Relaxed structures: F-43m InAs(110) on Pca21 ZrO2(110)

3 cells of InAs(110) on 2 of ZrO2(110), with [1-1-2] along [1-10]; the film is strained by −2.0% and −3.5% in the plane and +2.3% along its normal. The learned potential PET-MAD placed the film on the substrate, for up to three pairs of terminations. DFT then relaxed up to 6 Å on each side of the interface, with the rest of the substrate held and the rest of the film rigid, and the same atoms of each slab alone.

The interface (33 As, 33 In, 80 O and 40 Zr atoms), relaxed in r2SCAN+rVV10:
186
Lattice="0 7.3101 0 -10.1708 0 0 0 0 56" pbc="T T F"
O -6.729 0.464 7.293
O -1.644 0.464 7.293
O -8.956 3.359 7.261
O -3.87 3.359 7.261
O -6.319 3.262 7.468
O -1.233 3.262 7.468
Zr -5.152 1.582 7.742
Zr -0.067 1.582 7.742
Zr -10.133 4.946 7.71
Zr -5.048 4.946 7.71
O -9.315 6.869 7.803
O -4.23 6.869 7.803
O -6.858 5.369 8.623
O -1.773 5.369 8.623
Zr -7.617 3.383 9.046
Zr -2.532 3.383 9.046
Zr -7.601 7.21 9.059
Zr -2.515 7.21 9.059
O -8.891 1.692 9.371
O -3.805 1.692 9.371
O -6.326 1.618 9.491
O -1.24 1.618 9.491
O -9.399 4.556 9.483
O -4.314 4.556 9.483
O -6.909 3.972 10.912
O -1.823 3.972 10.912
O -8.907 6.861 10.864
O -3.821 6.861 10.864
O -6.36 6.755 11.027
O -1.275 6.755 11.027
Zr -10.14 1.262 11.178
Zr -5.055 1.262 11.178
Zr -5.103 5.088 11.322
Zr -0.018 5.088 11.322
O -9.458 3.098 11.778
O -4.373 3.098 11.778
O -6.919 1.59 12.229
O -1.833 1.59 12.229
Zr -7.62 6.93 12.741
Zr -2.534 6.93 12.741
Zr -7.62 3.395 12.866
Zr -2.534 3.395 12.866
O -8.899 5.247 12.993
O -3.814 5.247 12.993
O -9.462 0.697 13.088
O -4.376 0.697 13.088
O -6.357 5.114 13.12
O -1.271 5.114 13.12
O -8.899 3.077 14.538
O -3.814 3.077 14.538
O -6.919 0.184 14.571
O -1.833 0.184 14.571
O -6.357 2.944 14.666
O -1.271 2.944 14.666
Zr -10.163 4.796 14.792
Zr -5.077 4.796 14.792
Zr -10.163 1.261 14.917
Zr -5.077 1.261 14.917
O -9.462 6.601 15.429
O -4.376 6.601 15.429
O -6.919 5.098 15.881
O -1.833 5.098 15.881
Zr -7.62 3.129 16.393
Zr -2.534 3.129 16.393
Zr -7.62 6.904 16.518
Zr -2.534 6.904 16.518
O -8.899 1.446 16.645
O -3.814 1.446 16.645
O -9.462 4.205 16.74
O -4.376 4.205 16.74
O -6.357 1.312 16.773
O -1.271 1.312 16.773
O -6.919 3.693 18.223
O -1.833 3.693 18.223
O -8.899 6.585 18.19
O -3.814 6.585 18.19
O -6.357 6.452 18.318
O -1.271 6.452 18.318
Zr -10.163 0.994 18.444
Zr -5.077 0.994 18.444
Zr -10.163 4.769 18.569
Zr -5.077 4.769 18.569
O -9.462 2.799 19.081
O -4.376 2.799 19.081
O -6.908 1.31 19.539
O -1.806 1.27 19.563
Zr -2.579 6.62 20.004
Zr -2.546 3.072 20.141
Zr -7.593 6.659 20.058
Zr -7.615 3.139 20.193
O -3.804 4.931 20.266
O -8.919 5.006 20.256
O -4.346 0.411 20.389
O -9.38 0.466 20.442
O -6.364 4.832 20.427
O -1.289 4.795 20.401
O -3.763 2.719 21.787
O -1.635 6.972 21.82
O -6.31 2.639 21.895
O -6.819 7.153 21.923
O -1.242 2.697 21.961
O -8.873 3.085 22.007
Zr -0.093 4.608 22.042
Zr -5.025 4.467 22.165
Zr -10.155 1.035 22.266
Zr -5.041 0.969 22.289
O -4.203 6.29 22.631
O -9.346 6.203 22.85
O -6.746 4.84 23.291
O -1.578 4.777 23.532
O -8.701 1.165 23.588
Zr -2.459 6.694 23.641
Zr -7.505 2.822 23.696
Zr -2.577 2.797 23.683
O -3.698 1.072 23.835
Zr -7.612 6.652 23.782
O -4.221 3.845 23.935
O -1.217 0.928 23.992
O -6.292 1.089 24.21
O -8.579 3.84 24.951
As -5.122 5.549 26.147
As -8.638 0.369 26.407
As -1.821 3.039 26.43
In -6.043 0.626 26.603
In -9.403 2.898 26.61
In -2.722 5.347 27.088
In -5.864 4.544 28.534
As -5.126 2.023 28.632
In -2.545 1.937 28.684
As -8.451 4.225 28.68
In -9.188 6.709 28.718
As -1.627 6.826 28.856
As -8.464 0.66 30.897
In -5.874 0.782 30.855
In -9.249 3.139 30.908
As -1.685 3.116 30.876
As -5.123 5.588 30.854
In -2.54 5.57 30.964
As -5.081 1.918 33.09
In -2.49 1.957 33.089
As -8.471 4.355 33.09
In -5.881 4.393 33.089
In -9.271 6.83 33.089
As -1.69 6.792 33.09
As -8.471 0.7 35.291
In -5.881 0.738 35.291
As -1.69 3.137 35.291
In -9.271 3.175 35.291
As -5.081 5.574 35.291
In -2.49 5.612 35.291
As -5.081 1.918 37.493
In -2.49 1.957 37.492
As -8.471 4.355 37.493
In -5.881 4.393 37.492
In -9.271 6.83 37.492
As -1.69 6.792 37.493
As -8.471 0.7 39.695
In -5.881 0.738 39.694
As -1.69 3.137 39.695
In -9.271 3.175 39.694
As -5.081 5.574 39.695
In -2.49 5.612 39.694
As -5.081 1.918 41.896
In -2.49 1.957 41.896
As -8.471 4.355 41.896
In -5.881 4.393 41.896
In -9.271 6.83 41.896
As -1.69 6.792 41.896
As -8.49 0.668 44.124
In -5.894 0.712 44.056
In -9.284 3.149 44.056
As -1.71 3.105 44.124
As -5.1 5.542 44.124
In -2.504 5.586 44.056
As -5.084 1.92 46.249
As -8.474 4.357 46.249
As -1.693 6.794 46.249
In -2.491 1.963 46.387
In -5.881 4.4 46.387
In -9.271 6.837 46.387
In -6.133 0.358 48.018
In -9.524 2.795 48.018
In -2.743 5.231 48.018
As -8.603 0.5 48.77
As -1.822 2.936 48.77
As -5.212 5.373 48.77

The strained slab of F-43m InAs(110) alone (33 As and 33 In atoms), relaxed in r2SCAN+rVV10:
66
Lattice="0 7.3101 0 -10.1708 0 0 0 0 35.84" pbc="T T F"
As -8.609 0.519 6.636
As -1.828 2.956 6.637
As -5.218 5.393 6.636
In -6.144 0.375 7.39
In -9.534 2.812 7.39
In -2.754 5.249 7.39
In -2.492 1.979 9.009
In -5.883 4.416 9.009
In -9.273 6.852 9.009
As -5.088 1.931 9.17
As -8.478 4.368 9.17
As -1.698 6.805 9.17
As -8.499 0.673 11.284
As -1.718 3.109 11.284
As -5.109 5.546 11.284
In -5.902 0.719 11.355
In -9.292 3.156 11.355
In -2.512 5.593 11.355
As -5.09 1.927 13.517
In -2.499 1.965 13.516
As -8.48 4.364 13.517
In -5.89 4.402 13.516
In -9.28 6.839 13.516
As -1.7 6.801 13.517
As -8.48 0.709 15.719
In -5.89 0.747 15.718
As -1.7 3.146 15.719
In -9.28 3.184 15.718
As -5.09 5.582 15.719
In -2.499 5.62 15.718
As -5.09 1.927 17.92
In -2.499 1.965 17.919
As -8.48 4.364 17.92
In -5.89 4.402 17.919
In -9.28 6.839 17.919
As -1.7 6.801 17.92
As -8.48 0.709 20.122
In -5.89 0.747 20.121
As -1.7 3.146 20.122
In -9.28 3.184 20.121
As -5.09 5.582 20.122
In -2.499 5.62 20.121
As -5.09 1.927 22.323
In -2.499 1.965 22.323
As -8.48 4.364 22.323
In -5.89 4.402 22.323
In -9.28 6.839 22.323
As -1.7 6.801 22.323
In -5.903 0.721 24.483
In -9.294 3.158 24.483
In -2.513 5.595 24.483
As -8.499 0.677 24.551
As -1.719 3.114 24.551
As -5.109 5.551 24.551
As -5.093 1.929 26.676
As -8.483 4.366 26.676
As -1.703 6.802 26.676
In -2.5 1.972 26.814
In -5.89 4.409 26.814
In -9.28 6.845 26.814
In -6.143 0.367 28.445
In -9.533 2.803 28.445
In -2.752 5.24 28.445
As -8.612 0.508 29.197
As -1.831 2.945 29.197
As -5.221 5.382 29.197

The interface (33 As, 33 In, 80 O and 40 Zr atoms), relaxed in r2SCAN+rVV10:
186
Lattice="0 7.3101 0 -10.1708 0 0 0 0 56" pbc="T T F"
O -7.349 5.507 6.858
O -2.263 5.507 6.858
Zr -7.817 3.627 7.625
Zr -2.732 3.627 7.625
O -6.318 1.583 7.728
O -1.233 1.583 7.728
O -8.8 1.667 7.746
O -3.714 1.667 7.746
Zr -7.548 7.285 7.789
Zr -2.463 7.285 7.789
O -9.598 4.38 7.889
O -4.513 4.38 7.889
O -8.927 6.842 9.245
O -3.842 6.842 9.245
O -7.006 4.057 9.328
O -1.921 4.057 9.328
Zr -10.154 1.344 9.363
Zr -5.069 1.344 9.363
O -6.351 6.774 9.421
O -1.265 6.774 9.421
Zr -10.163 5.056 9.684
Zr -5.078 5.056 9.684
O -9.506 3.089 10.207
O -4.421 3.089 10.207
O -6.958 1.618 10.572
O -1.873 1.618 10.572
Zr -7.651 6.98 11.16
Zr -2.566 6.98 11.16
Zr -7.636 3.383 11.29
Zr -2.551 3.383 11.29
O -8.896 5.254 11.397
O -3.811 5.254 11.397
O -9.47 0.701 11.467
O -4.384 0.701 11.467
O -6.359 5.104 11.513
O -1.274 5.104 11.513
O -8.899 3.077 12.929
O -3.814 3.077 12.929
O -6.919 0.184 12.962
O -1.833 0.184 12.962
O -6.357 2.944 13.057
O -1.271 2.944 13.057
Zr -10.163 4.796 13.183
Zr -5.077 4.796 13.183
Zr -10.163 1.261 13.308
Zr -5.077 1.261 13.308
O -9.462 6.601 13.82
O -4.376 6.601 13.82
O -6.919 5.098 14.273
O -1.833 5.098 14.273
Zr -7.62 3.129 14.785
Zr -2.534 3.129 14.785
Zr -7.62 6.904 14.91
Zr -2.534 6.904 14.91
O -8.899 1.446 15.036
O -3.814 1.446 15.036
O -9.462 4.205 15.131
O -4.376 4.205 15.131
O -6.357 1.312 15.164
O -1.271 1.312 15.164
O -6.919 3.693 16.614
O -1.833 3.693 16.614
O -8.899 6.585 16.581
O -3.814 6.585 16.581
O -6.357 6.452 16.709
O -1.271 6.452 16.709
Zr -10.163 0.994 16.835
Zr -5.077 0.994 16.835
Zr -10.163 4.769 16.96
Zr -5.077 4.769 16.96
O -9.462 2.799 17.472
O -4.376 2.799 17.472
O -6.919 1.297 17.925
O -1.833 1.297 17.925
Zr -7.62 6.637 18.437
Zr -2.534 6.637 18.437
Zr -7.62 3.102 18.562
Zr -2.534 3.102 18.562
O -8.899 4.954 18.688
O -3.814 4.954 18.688
O -9.462 0.403 18.783
O -4.376 0.403 18.783
O -6.357 4.821 18.816
O -1.271 4.821 18.816
O -8.893 2.802 20.23
O -6.889 7.102 20.23
O -1.851 7.124 20.237
O -3.802 2.807 20.259
O -6.344 2.73 20.394
O -1.276 2.709 20.419
Zr -10.129 4.5 20.49
Zr -5.031 4.502 20.471
Zr -0.067 0.942 20.572
Zr -5.107 0.958 20.599
O -9.439 6.348 21.001
O -4.355 6.335 21.08
O -1.563 4.842 21.925
O -6.6 4.851 21.935
Zr -7.569 2.841 22.14
Zr -2.468 2.812 22.169
Zr -7.775 6.621 22.244
O -1.403 0.84 22.338
O -6.52 0.96 22.281
O -9.049 1.304 22.379
O -3.92 1.267 22.417
O -9.15 4.137 22.433
Zr -2.705 6.533 22.373
O -4.055 4.103 22.532
O -9.21 6.489 23.716
O -1.18 2.84 23.763
O -6.371 2.962 23.81
Zr -5.469 4.821 23.916
O -4.1 6.404 23.882
Zr -5.336 0.784 24.048
Zr -0.223 0.755 24.022
Zr -0.222 4.72 24.027
O -6.651 6.448 24.03
O -1.474 6.459 24.232
O -9.366 4.245 25.511
O -5.084 1.306 25.804
As -9.092 0.531 26.614
As -2.295 3.036 26.724
As -5.75 5.014 26.72
In -8.336 5.307 26.971
In -4.797 2.676 27.334
In -1.435 0.692 27.365
In -5.027 6.275 28.919
In -8.448 1.59 28.99
In -1.557 3.943 29.052
As -9.151 4.083 29.145
As -2.434 6.412 29.131
As -5.88 1.391 29.266
As -9.208 0.363 31.237
As -5.769 5.191 31.241
In -1.63 0.308 31.334
In -5.013 2.71 31.339
As -2.419 2.788 31.268
In -8.361 5.204 31.347
In -8.409 1.488 33.492
As -5.819 1.526 33.492
In -1.629 3.925 33.492
As -9.209 3.963 33.492
In -5.019 6.362 33.492
As -2.428 6.4 33.492
As -9.209 0.308 35.694
In -1.629 0.27 35.693
In -5.019 2.706 35.693
As -2.428 2.745 35.694
In -8.409 5.143 35.693
As -5.819 5.181 35.694
In -8.409 1.488 37.895
As -5.819 1.526 37.895
In -1.629 3.925 37.895
As -9.209 3.963 37.895
In -5.019 6.362 37.895
As -2.428 6.4 37.895
As -9.209 0.308 40.097
In -1.629 0.27 40.096
In -5.019 2.706 40.096
As -2.428 2.745 40.097
In -8.409 5.143 40.096
As -5.819 5.181 40.097
In -8.409 1.488 42.298
As -5.819 1.526 42.299
In -1.629 3.925 42.298
As -9.209 3.963 42.299
In -5.019 6.362 42.298
As -2.428 6.4 42.299
As -9.19 0.34 44.526
In -1.615 0.296 44.458
In -5.005 2.732 44.458
As -2.409 2.776 44.526
In -8.396 5.169 44.458
As -5.799 5.213 44.526
As -5.816 1.525 46.651
As -9.206 3.961 46.651
As -2.425 6.398 46.651
In -8.409 1.481 46.789
In -1.628 3.918 46.789
In -5.019 6.355 46.789
In -1.376 0.65 48.42
In -4.766 3.087 48.42
In -8.156 5.524 48.42
As -9.077 0.508 49.173
As -2.297 2.945 49.173
As -5.687 5.382 49.173
